Relaxed point defects in La2Cu2Ag (P4/mbm)

Each is one defect in a periodic cell, named by the atoms that it adds and removes. Nearby atoms may have rearranged, and its site needn't be the most stable one. Unless it was free, the lattice is the bulk crystal's, which may come from another functional.

One Cu vacancy (Ag12Cu23La24), relaxed in r2SCAN:
59
Lattice="7.7098 7.7098 0 -7.7098 7.7098 0 0 0 11.7769" pbc="T T T"
Cu 0.926 3.013 0
Cu -0.842 4.781 0
Cu -4.754 6.81 0
Ag -0.157 7.738 0
Cu -2.99 8.575 0
Cu 4.701 8.556 0
Cu 0.882 10.665 0
Ag -3.827 11.408 0
Ag 3.826 11.565 0
Cu -0.9 12.447 0
Ag 0 15.39 0
La -1.384 2.471 1.94
La 1.431 5.286 1.936
La 5.22 6.315 1.949
La 2.46 9.075 1.949
La -2.471 6.307 1.973
La -5.258 9.094 1.973
La -1.393 10.172 1.966
La 1.379 12.944 1.967
Cu 0.909 3.006 3.898
Ag 3.851 3.865 3.914
Cu -0.849 4.764 3.898
Cu -4.749 6.816 3.938
Cu 2.98 6.835 3.918
Ag 0.01 7.705 3.914
Ag 7.686 7.705 3.905
Cu -2.976 8.588 3.941
Cu 4.754 8.609 3.912
Cu 0.889 10.667 3.911
Ag 3.851 11.541 3.905
Cu -0.897 12.454 3.911
La -1.371 2.484 5.888
La 1.402 5.257 5.888
La -2.467 6.302 5.888
La 5.257 6.335 5.888
La -5.263 9.098 5.888
La 2.48 9.112 5.888
La -1.384 10.18 5.888
La 1.379 12.944 5.888
Cu -4.749 6.816 7.839
Cu -2.976 8.588 7.835
Cu 0.909 3.006 7.879
Ag 3.851 3.865 7.863
Cu -0.849 4.764 7.879
Cu 2.98 6.835 7.859
Ag 0.01 7.705 7.863
Ag 7.686 7.705 7.872
Cu 4.754 8.609 7.865
Cu 0.889 10.667 7.866
Ag 3.851 11.541 7.872
Cu -0.897 12.454 7.866
La -1.384 2.471 9.837
La 1.431 5.286 9.841
La -2.471 6.307 9.804
La 5.22 6.315 9.828
La -5.258 9.094 9.804
La 2.46 9.075 9.828
La -1.393 10.172 9.811
La 1.379 12.944 9.81
